Relaxed structures: Sb2Te2Se on Bi2Te3

In the stack, the two sheets are strained by up to about 3% to share a cell.

The stack (Bi14Sb14Se7Te35), relaxed in r2SCAN+rVV10:
70
Lattice="11.3227 0 0 -5.6614 9.8058 0 0 0 32.1957" pbc="T T F"
Te 0 -0.001 6.916
Te 7.278 1.4 6.915
Te 3.236 2.804 6.915
Te -0.806 4.2 6.914
Te 6.472 5.604 6.915
Te 2.425 7.006 6.914
Te -1.62 8.404 6.914
Bi 4.857 0.936 8.679
Bi 0.807 2.337 8.674
Bi 8.085 3.736 8.68
Bi 4.044 5.131 8.678
Bi 0.001 6.538 8.677
Bi -4.041 7.937 8.67
Bi 3.232 9.339 8.675
Te 2.421 0.473 10.782
Te 9.704 1.858 10.775
Te 5.665 3.272 10.763
Te 1.62 4.673 10.778
Te -2.422 6.068 10.778
Te 4.857 7.473 10.784
Te 0.801 8.871 10.773
Bi 7.277 1.4 12.888
Bi 3.24 2.799 12.879
Bi -0.814 4.187 12.861
Bi 6.475 5.607 12.885
Bi 2.438 7.013 12.862
Bi -1.633 8.417 12.871
Bi 5.663 9.801 12.888
Te 0.839 2.335 14.644
Te 4.052 5.158 14.641
Te -0.014 6.528 14.589
Te 4.847 0.935 14.663
Te 8.091 3.716 14.655
Te -4.052 7.925 14.668
Te 3.22 9.357 14.659
Te 6.79 1.108 18.189
Te -0.535 2.511 18.209
Te 3.537 3.878 18.211
Te 7.586 5.321 18.198
Te 4.365 8.085 18.194
Te -2.915 9.525 18.187
Te 0.326 6.716 18.26
Sb 0.311 0.165 19.908
Sb 4.351 1.568 19.9
Sb 8.397 2.966 19.902
Sb 1.121 4.364 19.936
Sb 5.169 5.779 19.906
Sb -2.13 7.182 19.923
Sb 1.935 8.582 19.922
Se 9.215 0.644 21.666
Se 1.921 2.03 21.663
Se 5.965 3.439 21.687
Se -1.308 4.847 21.671
Se 2.732 6.233 21.67
Se 6.775 7.645 21.654
Se -0.489 9.037 21.673
Sb 6.777 1.108 23.425
Sb -0.497 2.507 23.43
Sb 3.552 3.907 23.426
Sb 7.589 5.297 23.43
Sb 0.308 6.706 23.427
Sb 4.348 8.11 23.436
Sb -2.921 9.51 23.436
Te 0.31 0.17 25.124
Te 4.355 1.566 25.124
Te 8.396 2.976 25.125
Te 1.116 4.371 25.125
Te 5.16 5.773 25.124
Te -2.117 7.177 25.125
Te 1.933 8.576 25.125
